Relaxed surfaces of CuCoO2 (P63/mmc)

Miller indices refer to the conventional cell with roughly a = 2.8 Å, c = 11.3 Å. A slab's termination, or an adsorbate's site, needn't be the most stable one. Unless it was free, the lattice is the bulk crystal's, which may come from another functional.

A (10-10) slab with OH added as an adsorbate (12 Co, 12 Cu, 1 H and 25 O atoms, net moment 1 μB), relaxed in r2SCAN with the first 16 atoms held:
50
Lattice="5.6641 0 0 0 11.2527 0 0 0 20.6804" pbc="T T F"
O 2.825 6.628 5.892
O 5.657 6.628 5.891
O 2.826 10.259 5.89
O 5.658 10.259 5.891
Cu 2.826 8.444 5.97
Cu 5.658 8.443 5.972
Co 1.41 5.731 6.667
Co 4.242 5.731 6.667
Co 1.41 11.156 6.666
Co 4.242 11.156 6.666
O 2.826 0.975 7.43
O 5.658 0.975 7.431
O 2.826 4.659 7.431
O 5.658 4.659 7.43
Cu 2.826 2.817 7.558
Cu 5.658 2.817 7.558
Cu 1.411 8.448 8.223
Cu 4.243 8.449 8.22
O 1.409 6.593 8.293
O 4.241 6.597 8.291
O 1.41 10.301 8.303
O 4.242 10.301 8.303
Co 2.825 0.016 9.094
Co 5.657 0.016 9.094
Co 2.82 5.635 9.093
Co 5.663 5.636 9.093
O 1.409 0.988 9.878
O 4.241 0.988 9.879
Cu 1.41 2.841 9.923
O 1.41 4.679 9.916
O 4.242 4.688 9.896
Cu 4.24 2.839 9.953
O 2.829 6.629 10.712
O 5.653 6.631 10.712
Cu 2.827 8.475 10.654
Cu 5.654 8.476 10.653
O 2.826 10.32 10.769
O 5.656 10.321 10.77
Co 1.409 0.148 11.518
Co 4.241 0.151 11.518
Co 4.24 5.584 11.506
Co 1.409 5.68 11.606
Cu 0.013 2.88 12.183
Cu 2.804 2.88 12.185
O 2.823 1.064 12.277
O 5.658 1.064 12.277
O 2.836 4.686 12.293
O 5.648 4.686 12.287
O 1.404 6.897 12.928
H 1.432 6.444 13.78

A (10-10) slab with OH added as an adsorbate (12 Co, 12 Cu, 1 H and 25 O atoms, net moment 1 μB), relaxed in r2SCAN with the first 16 atoms held:
50
Lattice="5.6641 0 0 0 11.2527 0 0 0 20.6804" pbc="T T F"
O 2.825 6.628 5.892
O 5.657 6.628 5.891
O 2.826 10.259 5.89
O 5.658 10.259 5.891
Cu 2.826 8.444 5.97
Cu 5.658 8.443 5.972
Co 1.41 5.731 6.667
Co 4.242 5.731 6.667
Co 1.41 11.156 6.666
Co 4.242 11.156 6.666
O 2.826 0.975 7.43
O 5.658 0.975 7.431
O 2.826 4.659 7.431
O 5.658 4.659 7.43
Cu 2.826 2.817 7.558
Cu 5.658 2.817 7.558
O 1.408 6.607 8.337
O 4.241 6.608 8.33
Cu 1.41 8.448 8.276
Cu 4.241 8.448 8.271
O 1.41 10.289 8.345
O 4.242 10.289 8.345
Co 2.825 0.018 9.111
Co 5.658 0.019 9.111
Co 2.821 5.631 9.106
Co 5.661 5.636 9.112
O 1.41 1.005 9.875
O 4.242 1 9.877
Cu 1.423 2.845 9.923
Cu 4.233 2.834 9.933
O 1.412 4.681 9.938
O 4.24 4.669 9.885
O 2.82 6.608 10.739
O 5.639 6.632 10.747
Cu 2.816 8.464 10.671
Cu 5.642 8.477 10.667
O 2.823 10.317 10.794
O 5.655 10.322 10.792
Co 4.23 5.572 11.532
Co 1.41 0.142 11.553
Co 4.238 0.143 11.555
Co 1.392 5.662 11.637
Cu 0.015 2.852 12.227
O 2.822 1.049 12.33
O 5.655 1.04 12.336
Cu 2.814 2.869 12.25
O 5.663 4.657 12.259
O 2.843 4.685 12.361
O 1.424 6.865 12.959
H 1.923 6.473 13.689

A (10-10) slab with O added as an adsorbate (12 Co, 12 Cu and 25 O atoms), relaxed in r2SCAN with the first 16 atoms held:
49
Lattice="5.6641 0 0 0 11.2527 0 0 0 20.6804" pbc="T T F"
O 2.825 6.628 5.892
O 5.657 6.628 5.891
O 2.826 10.259 5.89
O 5.658 10.259 5.891
Cu 2.826 8.444 5.97
Cu 5.658 8.443 5.972
Co 1.41 5.731 6.667
Co 4.242 5.731 6.667
Co 1.41 11.156 6.666
Co 4.242 11.156 6.666
O 2.826 0.975 7.43
O 5.658 0.975 7.431
O 2.826 4.659 7.431
O 5.658 4.659 7.43
Cu 2.826 2.817 7.558
Cu 5.658 2.817 7.558
Cu 1.412 8.443 8.205
Cu 4.242 8.444 8.205
O 1.41 6.591 8.298
O 4.239 6.591 8.298
O 1.414 10.293 8.298
O 4.247 10.296 8.296
Co 2.832 0.006 9.089
Co 5.663 0.009 9.09
Co 2.824 5.628 9.092
Co 5.657 5.632 9.093
O 1.415 0.97 9.906
O 4.233 0.976 9.866
Cu 4.235 2.82 9.939
O 1.403 4.669 9.895
O 4.246 4.669 9.895
Cu 1.416 2.819 9.969
Cu 2.837 8.443 10.636
Cu 0 8.452 10.624
O 2.823 6.601 10.749
O 0.022 10.295 10.734
O 5.656 6.61 10.751
O 2.866 10.284 10.768
Co 1.466 0.063 11.524
Co 4.29 0.091 11.543
Co 1.409 5.542 11.52
Co 4.236 5.544 11.519
Cu 2.831 2.824 12.204
O 0.051 0.982 12.345
O 2.837 1.016 12.296
O 2.824 4.64 12.294
O 5.652 4.668 12.317
Cu 5.631 2.865 12.36
O 5.228 11.209 13.23

A (10-10) slab with O added as an adsorbate (12 Co, 12 Cu and 25 O atoms), relaxed in r2SCAN with the first 16 atoms held:
49
Lattice="5.6641 0 0 0 11.2527 0 0 0 20.6804" pbc="T T F"
O 2.825 6.628 5.892
O 5.657 6.628 5.891
O 2.826 10.259 5.89
O 5.658 10.259 5.891
Cu 2.826 8.444 5.97
Cu 5.658 8.443 5.972
Co 1.41 5.731 6.667
Co 4.242 5.731 6.667
Co 1.41 11.156 6.666
Co 4.242 11.156 6.666
O 2.826 0.975 7.43
O 5.658 0.975 7.431
O 2.826 4.659 7.431
O 5.658 4.659 7.43
Cu 2.826 2.817 7.558
Cu 5.658 2.817 7.558
Cu 1.425 8.417 8.176
Cu 4.222 8.417 8.178
O 1.423 6.575 8.322
O 4.254 6.577 8.323
O 1.398 10.263 8.271
O 4.229 10.261 8.265
Co 0.013 5.61 9.118
Co 2.842 5.589 9.11
Co 2.808 11.212 9.072
Co 5.646 11.21 9.076
O 1.398 0.883 9.916
O 4.223 0.898 9.891
Cu 1.408 2.732 9.931
O 1.423 4.599 9.873
O 4.269 4.608 9.879
Cu 4.251 2.749 9.965
O 2.825 10.176 10.638
O 5.585 10.19 10.633
Cu 2.863 8.332 10.681
O 2.863 6.488 10.816
O 0.034 6.525 10.864
Cu 0.477 8.314 11.428
Co 1.44 5.375 11.539
Co 4.277 5.382 11.544
Co 4.213 11.199 11.482
Co 1.352 11.045 11.586
Cu 0.016 2.609 12.203
Cu 2.797 2.596 12.208
O 2.793 0.775 12.315
O 5.621 0.791 12.302
O 0.024 4.433 12.269
O 2.859 4.422 12.254
O 1.258 9.556 12.521

A (10-10) slab with O added as an adsorbate (12 Co, 12 Cu and 25 O atoms, net moment 2 μB), relaxed in r2SCAN with the first 16 atoms held:
49
Lattice="5.6641 0 0 0 11.2527 0 0 0 20.6804" pbc="T T F"
O 2.825 6.628 5.892
O 5.657 6.628 5.891
O 2.826 10.259 5.89
O 5.658 10.259 5.891
Cu 2.826 8.444 5.97
Cu 5.658 8.443 5.972
Co 1.41 5.731 6.667
Co 4.242 5.731 6.667
Co 1.41 11.156 6.666
Co 4.242 11.156 6.666
O 2.826 0.975 7.43
O 5.658 0.975 7.431
O 2.826 4.659 7.431
O 5.658 4.659 7.43
Cu 2.826 2.817 7.558
Cu 5.658 2.817 7.558
Cu 1.41 8.442 8.207
Cu 4.241 8.442 8.205
O 1.409 6.589 8.301
O 4.242 6.589 8.301
O 1.41 10.295 8.296
O 4.242 10.294 8.292
Co 0.001 0.004 9.093
Co 2.819 0.004 9.093
Co 2.825 5.622 9.092
Co 5.658 5.621 9.092
O 1.409 0.946 9.931
O 4.241 0.956 9.889
Cu 1.409 2.791 9.924
O 1.41 4.649 9.879
O 4.242 4.655 9.88
Cu 4.242 2.805 9.956
Cu 2.839 8.419 10.627
Cu 5.647 8.419 10.628
O 2.84 10.265 10.713
O 5.643 10.264 10.714
O 2.826 6.578 10.761
O 5.658 6.578 10.761
Co 4.241 0.071 11.5
Co 1.41 5.501 11.515
Co 4.242 5.499 11.516
Co 1.409 11.182 11.68
Cu 0.016 2.777 12.191
Cu 2.803 2.777 12.191
O 2.848 0.972 12.29
O 5.635 0.972 12.29
O 2.826 4.59 12.276
O 5.659 4.59 12.277
O 1.409 10.073 12.864

A (10-10) slab with O2H added as an adsorbate (12 Co, 12 Cu, 1 H and 26 O atoms, net moment 1 μB), relaxed in r2SCAN with the first 16 atoms held:
51
Lattice="5.6641 0 0 0 11.2527 0 0 0 20.6804" pbc="T T F"
O 2.825 6.628 5.892
O 5.657 6.628 5.891
O 2.826 10.259 5.89
O 5.658 10.259 5.891
Cu 2.826 8.444 5.97
Cu 5.658 8.443 5.972
Co 1.41 5.731 6.667
Co 4.242 5.731 6.667
Co 1.41 11.156 6.666
Co 4.242 11.156 6.666
O 2.826 0.975 7.43
O 5.658 0.975 7.431
O 2.826 4.659 7.431
O 5.658 4.659 7.43
Cu 2.826 2.817 7.558
Cu 5.658 2.817 7.558
Cu 1.405 8.441 8.22
Cu 4.245 8.442 8.219
O 1.408 6.588 8.3
O 4.24 6.588 8.3
O 1.406 10.294 8.294
O 4.249 10.296 8.293
Co 5.657 0.019 9.086
Co 2.824 5.618 9.091
Co 5.655 5.621 9.092
Co 2.83 11.239 9.11
O 1.437 0.948 9.922
O 4.219 0.95 9.917
Cu 4.229 2.795 9.921
O 1.408 4.65 9.879
O 4.241 4.651 9.878
Cu 1.424 2.797 9.951
Cu 2.82 8.401 10.641
Cu 5.638 8.43 10.622
O 5.649 10.29 10.665
O 2.821 6.567 10.757
O 5.654 6.584 10.76
O 2.819 10.228 10.763
Co 1.407 5.501 11.515
Co 4.237 5.504 11.513
Co 1.362 0.004 11.555
Co 4.279 11.234 11.61
Cu 5.643 2.834 12.144
O 5.66 1.054 12.247
Cu 2.84 2.734 12.212
O 2.836 0.914 12.314
O 2.823 4.562 12.259
O 5.653 4.629 12.295
O 4.746 10.028 12.948
O 0.539 10.113 13.169
H 0.561 10.796 13.859

A (10-10) slab with O2H added as an adsorbate (12 Co, 12 Cu, 1 H and 26 O atoms, net moment 1 μB), relaxed in r2SCAN with the first 16 atoms held:
51
Lattice="5.6641 0 0 0 11.2527 0 0 0 20.6804" pbc="T T F"
O 2.825 6.628 5.892
O 5.657 6.628 5.891
O 2.826 10.259 5.89
O 5.658 10.259 5.891
Cu 2.826 8.444 5.97
Cu 5.658 8.443 5.972
Co 1.41 5.731 6.667
Co 4.242 5.731 6.667
Co 1.41 11.156 6.666
Co 4.242 11.156 6.666
O 2.826 0.975 7.43
O 5.658 0.975 7.431
O 2.826 4.659 7.431
O 5.658 4.659 7.43
Cu 2.826 2.817 7.558
Cu 5.658 2.817 7.558
O 1.409 6.599 8.343
O 4.242 6.599 8.343
Cu 1.411 8.44 8.276
Cu 4.242 8.44 8.267
O 1.413 10.281 8.337
O 4.243 10.281 8.331
Co 2.825 0.001 9.112
Co 5.664 0.001 9.111
Co 2.825 5.616 9.108
Co 5.658 5.616 9.11
O 1.411 0.955 9.942
O 4.248 0.965 9.893
Cu 1.405 2.792 9.929
Cu 4.245 2.801 9.933
O 1.41 4.632 9.875
O 4.242 4.638 9.877
Cu 2.839 8.413 10.647
Cu 5.651 8.419 10.648
O 5.654 10.269 10.748
O 2.825 6.57 10.784
O 5.657 6.575 10.79
O 2.837 10.259 10.753
Co 4.24 0.066 11.54
Co 1.409 5.502 11.552
Co 4.24 5.503 11.55
Co 1.424 11.232 11.62
Cu 0.003 2.782 12.244
Cu 2.811 2.792 12.225
O 2.833 0.985 12.297
O 2.823 4.605 12.331
O 5.658 4.594 12.324
O 5.652 0.962 12.371
O 1.434 10.113 13.007
H 0.571 0.244 13.883
O 1.071 10.699 14.204

A (10-10) slab with O2H added as an adsorbate (12 Co, 12 Cu, 1 H and 26 O atoms, net moment 1 μB), relaxed in r2SCAN with the first 16 atoms held:
51
Lattice="5.6641 0 0 0 11.2527 0 0 0 20.6804" pbc="T T F"
O 2.825 6.628 5.892
O 5.657 6.628 5.891
O 2.826 10.259 5.89
O 5.658 10.259 5.891
Cu 2.826 8.444 5.97
Cu 5.658 8.443 5.972
Co 1.41 5.731 6.667
Co 4.242 5.731 6.667
Co 1.41 11.156 6.666
Co 4.242 11.156 6.666
O 2.826 0.975 7.43
O 5.658 0.975 7.431
O 2.826 4.659 7.431
O 5.658 4.659 7.43
Cu 2.826 2.817 7.558
Cu 5.658 2.817 7.558
Cu 1.409 8.443 8.207
Cu 4.241 8.442 8.205
O 1.409 6.59 8.299
O 4.241 6.59 8.299
O 1.41 10.297 8.297
O 4.241 10.295 8.294
Co 2.821 0.005 9.093
Co 5.661 0.004 9.094
Co 2.825 5.623 9.091
Co 5.658 5.624 9.091
O 1.409 0.957 9.924
O 4.244 0.958 9.894
Cu 1.407 2.803 9.942
O 1.409 4.656 9.88
O 4.242 4.658 9.881
Cu 4.243 2.808 9.962
Cu 2.839 8.421 10.621
Cu 5.654 8.425 10.618
O 2.831 10.264 10.732
O 5.65 10.27 10.727
O 2.827 6.584 10.755
O 5.657 6.586 10.755
Co 4.231 0.072 11.507
Co 1.41 5.512 11.514
Co 4.242 5.511 11.514
Co 1.417 11.239 11.595
Cu 0 2.794 12.205
Cu 2.809 2.799 12.187
O 2.835 0.992 12.269
O 5.639 0.972 12.337
O 2.825 4.61 12.282
O 5.659 4.606 12.28
O 1.406 10.118 12.987
H 0.415 0.208 13.777
O 0.856 10.635 14.136

A (10-10) slab with O2H added as an adsorbate (12 Co, 12 Cu, 1 H and 26 O atoms, net moment 1 μB), relaxed in r2SCAN with the first 16 atoms held:
51
Lattice="5.6641 0 0 0 11.2527 0 0 0 20.6804" pbc="T T F"
O 2.825 6.628 5.892
O 5.657 6.628 5.891
O 2.826 10.259 5.89
O 5.658 10.259 5.891
Cu 2.826 8.444 5.97
Cu 5.658 8.443 5.972
Co 1.41 5.731 6.667
Co 4.242 5.731 6.667
Co 1.41 11.156 6.666
Co 4.242 11.156 6.666
O 2.826 0.975 7.43
O 5.658 0.975 7.431
O 2.826 4.659 7.431
O 5.658 4.659 7.43
Cu 2.826 2.817 7.558
Cu 5.658 2.817 7.558
Cu 1.41 8.443 8.211
Cu 4.241 8.442 8.207
O 1.41 6.589 8.299
O 4.241 6.589 8.299
O 1.41 10.296 8.296
O 4.242 10.295 8.293
Co 2.821 0.003 9.093
Co 5.662 0.003 9.094
Co 2.826 5.622 9.091
Co 5.658 5.623 9.091
O 1.409 0.957 9.924
O 4.245 0.956 9.895
Cu 1.407 2.802 9.938
O 1.409 4.654 9.88
O 4.243 4.656 9.88
Cu 4.245 2.806 9.959
Cu 2.84 8.419 10.62
Cu 5.653 8.422 10.619
O 2.833 10.261 10.728
O 5.652 10.267 10.726
O 2.828 6.581 10.756
O 5.658 6.582 10.757
Co 4.234 0.068 11.508
Co 1.41 5.508 11.514
Co 4.243 5.506 11.514
Co 1.419 11.234 11.597
Cu 0.005 2.789 12.204
Cu 2.809 2.793 12.189
O 2.835 0.987 12.27
O 5.644 0.969 12.332
O 2.826 4.604 12.28
O 5.659 4.601 12.278
O 1.417 10.12 12.985
H 0.488 0.228 13.831
O 0.985 10.686 14.169

A (10-10) slab (12 Co, 12 Cu and 24 O atoms), relaxed in r2SCAN with the first 16 atoms held:
48
Lattice="5.6641 0 0 0 11.2527 0 0 0 20.6804" pbc="T T F"
O 2.825 6.628 5.892
O 5.657 6.628 5.891
O 2.826 10.259 5.89
O 5.658 10.259 5.891
Cu 2.826 8.444 5.97
Cu 5.658 8.443 5.972
Co 1.41 5.731 6.667
Co 4.242 5.731 6.667
Co 1.41 11.156 6.666
Co 4.242 11.156 6.666
O 2.826 0.975 7.43
O 5.658 0.975 7.431
O 2.826 4.659 7.431
O 5.658 4.659 7.43
Cu 2.826 2.817 7.558
Cu 5.658 2.817 7.558
Cu 1.409 8.442 8.201
Cu 4.242 8.442 8.201
O 1.409 6.591 8.298
O 4.242 6.591 8.298
O 1.41 10.293 8.295
O 4.242 10.293 8.295
Co 2.826 0.002 9.091
Co 5.658 0.001 9.091
Co 2.826 5.628 9.092
Co 5.658 5.628 9.092
O 1.409 0.963 9.887
O 4.241 0.962 9.887
O 1.41 4.665 9.886
O 4.242 4.665 9.886
Cu 1.409 2.813 9.98
Cu 4.243 2.814 9.981
Cu 2.827 8.439 10.622
Cu 5.657 8.439 10.622
O 2.826 6.597 10.754
O 5.658 6.597 10.754
O 2.825 10.28 10.75
O 5.658 10.28 10.75
Co 1.409 0.1 11.516
Co 4.242 0.099 11.516
Co 1.41 5.523 11.517
Co 4.242 5.523 11.517
Cu 2.826 2.81 12.218
Cu 5.658 2.81 12.218
O 2.825 0.994 12.293
O 5.657 0.994 12.292
O 2.826 4.626 12.291
O 5.659 4.626 12.292
